Relaxed structures: R-3m NaTmS2(10-14) on Pm-3m SrTiO3(100)

1 cell of NaTmS2(10-14) on 2 of SrTiO3(100), with [1-210] along [010]; the film is strained by +0.1% and −1.8% in the plane and +0.9% along its normal. The learned potential PET-MAD placed the film on the substrate, for up to three pairs of terminations. DFT then relaxed up to 6 Å on each side of the interface, with the rest of the substrate held and the rest of the film rigid, and the same atoms of each slab alone.

The interface (7 Na, 30 O, 14 S, 10 Sr, 10 Ti and 7 Tm atoms), relaxed in r2SCAN+rVV10:
78
Lattice="3.902 0 0 0 7.804 0 0 0 50.4" pbc="T T F"
O 1.948 1.948 6.71
O 1.948 5.85 6.71
Sr 0.004 0.002 6.919
Sr 0.004 3.904 6.919
Ti 1.952 1.952 8.611
Ti 1.952 5.854 8.611
O 3.901 1.949 8.656
O 1.95 3.9 8.655
O 3.901 5.851 8.656
O 1.95 7.802 8.655
O 1.95 1.949 10.622
O 1.95 5.851 10.622
Sr 0.002 0.001 10.664
Sr 0.002 3.903 10.664
O 1.951 0 12.557
O 0 1.951 12.557
Ti 1.951 1.951 12.557
O 1.951 3.902 12.557
O 0 5.853 12.557
Ti 1.951 5.853 12.557
Sr 0 0 14.508
O 1.951 1.951 14.508
Sr 0 3.902 14.508
O 1.951 5.853 14.508
O 1.951 0 16.459
O 0 1.951 16.459
Ti 1.951 1.951 16.459
O 1.951 3.902 16.459
O 0 5.853 16.459
Ti 1.951 5.853 16.459
Sr 0 0 18.41
O 1.951 1.951 18.41
Sr 0 3.902 18.41
O 1.951 5.853 18.41
O 1.953 3.909 20.329
Ti 1.941 5.842 20.349
O 0.003 1.946 20.355
Ti 1.943 1.948 20.367
O 0.003 5.863 20.362
O 1.953 7.803 20.385
Sr 3.889 0.005 22.3
O 1.958 2.011 22.301
Sr 3.89 3.881 22.294
O 1.959 5.805 22.314
O 1.951 0.003 24.129
Ti 1.92 5.867 24.234
Ti 1.933 1.884 24.288
O 0.008 2.117 24.26
O 0.01 5.7 24.268
O 1.964 3.915 24.379
Tm 3.897 3.887 25.983
Na 0.002 0.024 26.629
S 1.955 2.039 26.66
S 1.958 5.789 26.674
S 0.004 3.871 29.032
Na 1.954 1.84 29.42
Tm 1.955 5.634 29.359
S 0.004 7.534 29.477
S 1.956 5.617 32.027
Na 0.003 3.636 32.144
Tm 0.004 7.538 32.143
S 1.954 1.656 32.261
S 0.004 7.494 34.834
Tm 1.955 1.61 34.949
Na 1.954 5.512 34.95
S 0.003 3.532 35.068
S 1.956 1.566 37.64
Tm 0.004 3.486 37.756
Na 0.003 7.388 37.757
S 1.954 5.408 37.874
S 0.004 3.504 40.508
Na 1.954 1.504 40.631
Tm 1.955 5.374 40.628
S 0.003 7.284 40.652
Tm 0.004 7.418 43.3
S 1.957 5.495 43.369
Na 0.006 3.392 43.457
S 1.957 1.377 43.609

The strained slab of R-3m NaTmS2(10-14) alone (7 Na, 14 S and 7 Tm atoms), relaxed in r2SCAN+rVV10:
28
Lattice="3.902 0 0 0 7.804 0 0 0 30.72" pbc="T T F"
S 1.955 1.98 6.792
Na 0.004 7.723 6.899
S 1.954 5.588 7.026
Tm 0.003 3.707 7.113
Na 1.954 1.772 9.705
S 0.003 3.833 9.7
Tm 1.954 5.708 9.731
S 0.003 7.542 9.851
S 1.955 5.663 12.434
Tm 0.003 7.583 12.549
Na 0.003 3.681 12.551
S 1.954 1.701 12.668
S 0.004 7.539 15.241
Tm 1.954 1.655 15.356
Na 1.954 5.557 15.357
S 0.003 3.577 15.474
S 1.955 1.611 18.047
Tm 0.003 3.531 18.163
Na 0.003 7.434 18.164
S 1.954 5.454 18.281
S 0.004 3.55 20.915
Na 1.954 1.549 21.037
Tm 1.954 5.42 21.034
S 0.003 7.33 21.059
Tm 0.004 7.463 23.707
S 1.957 5.54 23.776
Na 0.006 3.438 23.863
S 1.956 1.423 24.016

The interface (7 Na, 30 O, 14 S, 10 Sr, 10 Ti and 7 Tm atoms), relaxed in r2SCAN+rVV10:
78
Lattice="3.902 0 0 0 7.804 0 0 0 50.4" pbc="T T F"
O 1.989 0.034 6.577
O 0.046 1.979 6.583
O 1.989 3.936 6.577
O 0.046 5.881 6.583
Ti 1.89 1.905 6.671
Ti 1.89 5.807 6.671
Sr 3.867 3.886 8.411
Sr 3.867 7.788 8.411
O 1.97 1.957 8.511
O 1.97 5.859 8.511
O 1.979 0.001 10.462
Ti 1.908 1.948 10.479
O 0.022 1.952 10.462
O 1.979 3.902 10.462
Ti 1.908 5.85 10.479
O 0.022 5.854 10.462
Sr 0 0 12.401
O 1.951 1.951 12.401
Sr 0 3.902 12.401
O 1.951 5.853 12.401
O 1.951 0 14.352
O 0 1.951 14.352
Ti 1.951 1.951 14.352
O 1.951 3.902 14.352
O 0 5.853 14.352
Ti 1.951 5.853 14.352
Sr 0 0 16.303
O 1.951 1.951 16.303
Sr 0 3.902 16.303
O 1.951 5.853 16.303
O 1.951 0 18.254
O 0 1.951 18.254
Ti 1.951 1.951 18.254
O 1.951 3.902 18.254
O 0 5.853 18.254
Ti 1.951 5.853 18.254
O 1.951 1.951 20.229
Sr 0 3.927 20.166
O 1.951 5.856 20.174
Sr 0 7.78 20.165
O 1.951 3.885 22.142
O 0 5.851 22.088
O 1.951 0.022 22.152
O 0.001 1.956 22.209
Ti 1.95 1.955 22.175
Ti 1.952 5.851 22.196
Sr 0 3.941 23.904
Sr 0 7.765 23.889
O 1.951 5.845 24.051
O 1.952 1.974 24.271
Tm 1.952 1.917 26.514
S 0.001 0.118 26.697
S 0.001 3.818 26.744
Na 1.952 5.898 26.655
S 1.953 2.014 29.304
Tm 0.002 3.82 29.471
Na 0.002 7.773 29.493
S 1.953 5.691 29.572
S 0.002 3.796 32.143
Na 1.952 1.815 32.26
Tm 1.953 5.717 32.258
S 0.001 7.639 32.377
S 1.953 5.673 34.949
Na 0.001 3.691 35.066
Tm 0.002 7.593 35.065
S 1.952 1.711 35.183
S 0.002 7.549 37.756
Tm 1.953 1.665 37.872
Na 1.952 5.567 37.873
S 0.001 3.587 37.99
S 1.953 1.683 40.624
Tm 0.001 3.553 40.743
Na 0.001 7.487 40.746
S 1.952 5.463 40.768
Tm 1.953 5.597 43.416
S 0.004 3.674 43.485
Na 1.955 1.571 43.572
S 0.004 7.36 43.725
